Relaxed structures: Al0.1875Ga0.8125Sb/In0.4375Al0.5625Sb on GaSb(001)

Each layer is strained to the substrate's lattice, and an alloy is one quasirandom cell.

A superlattice of the two layers (Al18Ga20In10Sb48), relaxed in r2SCAN:
96
Lattice="8.6394 0 0 0 8.6394 0 0 0 37.9699" pbc="T T T"
Ga 8.63 4.333 0.714
Al 8.63 8.624 0.713
Ga 4.329 4.334 0.751
Ga 4.329 8.625 0.758
Sb 2.154 4.321 2.254
Sb 6.486 4.337 2.277
Sb 2.16 8.638 2.263
Sb 6.481 8.623 2.286
Ga 2.165 2.162 3.793
Ga 6.477 2.162 3.794
Ga 2.166 6.477 3.796
Ga 6.479 6.478 3.824
Sb 0.002 2.16 5.322
Sb 4.32 2.162 5.337
Sb 0.009 6.48 5.334
Sb 4.316 6.478 5.347
Al 0.003 0.003 6.873
Ga 4.319 0.002 6.879
Al 0.003 4.317 6.872
Ga 4.319 4.318 6.878
Sb 2.166 0.002 8.421
Sb 6.476 0.001 8.419
Sb 2.168 4.319 8.416
Sb 6.473 4.32 8.414
Ga 2.166 2.164 9.951
Ga 6.474 2.164 9.951
Ga 2.167 6.476 9.951
Ga 6.474 6.476 9.952
Sb 0.003 2.169 11.482
Sb 4.319 2.161 11.479
Sb 0.002 6.472 11.485
Sb 4.32 6.48 11.483
Al 0.003 0.003 13.03
Ga 4.318 0.003 13.005
Ga 0.002 4.318 13.032
Ga 4.318 4.317 13.005
Sb 6.454 0.008 14.549
Sb 6.46 4.313 14.546
Sb 2.187 0.003 14.561
Sb 2.181 4.318 14.557
Ga 2.199 2.16 16.099
Ga 6.442 2.16 16.092
Ga 2.199 6.48 16.09
Ga 6.443 6.481 16.061
Sb 8.625 6.481 17.523
Sb 8.637 2.159 17.551
Sb 4.323 2.154 17.701
Sb 4.339 6.485 17.673
Al 4.337 4.331 19.237
In 8.615 4.332 19.274
Al 4.338 8.627 19.268
In 8.616 8.627 19.278
Sb 6.372 4.317 20.931
Sb 2.258 4.397 20.857
Sb 2.244 8.561 20.886
Sb 6.39 0.003 20.96
In 2.204 2.172 22.528
Al 6.433 2.173 22.5
Al 2.203 6.465 22.494
Al 6.437 6.467 22.49
Sb 8.638 6.397 23.986
Sb 8.538 2.244 24.095
Sb 4.323 6.477 24.104
Sb 4.424 2.158 24.217
Al 4.346 4.351 25.701
Al 8.604 4.356 25.693
Al 4.351 8.605 25.7
In 8.604 8.607 25.703
Sb 2.164 4.325 27.194
Sb 2.256 0 27.282
Sb 6.465 4.417 27.295
Sb 6.377 8.544 27.383
In 2.223 2.188 28.989
In 6.425 2.184 28.984
In 2.216 6.456 28.993
Al 6.426 6.456 28.987
Sb 8.545 6.474 30.532
Sb 0.002 2.164 30.638
Sb 4.421 6.461 30.726
Sb 4.327 2.173 30.831
Al 4.353 4.349 32.342
In 8.602 4.356 32.325
Al 4.354 8.605 32.318
In 8.604 8.602 32.314
Sb 2.24 4.425 33.919
Sb 2.243 8.531 33.91
Sb 6.394 4.323 34.034
Sb 6.394 8.635 34.025
In 2.186 2.158 35.532
Al 6.45 2.159 35.573
Al 2.189 6.478 35.575
Al 6.454 6.479 35.584
Sb 0.003 6.476 37.105
Sb 4.39 2.158 37.23
Sb 8.566 2.162 37.165
Sb 4.32 6.481 37.17
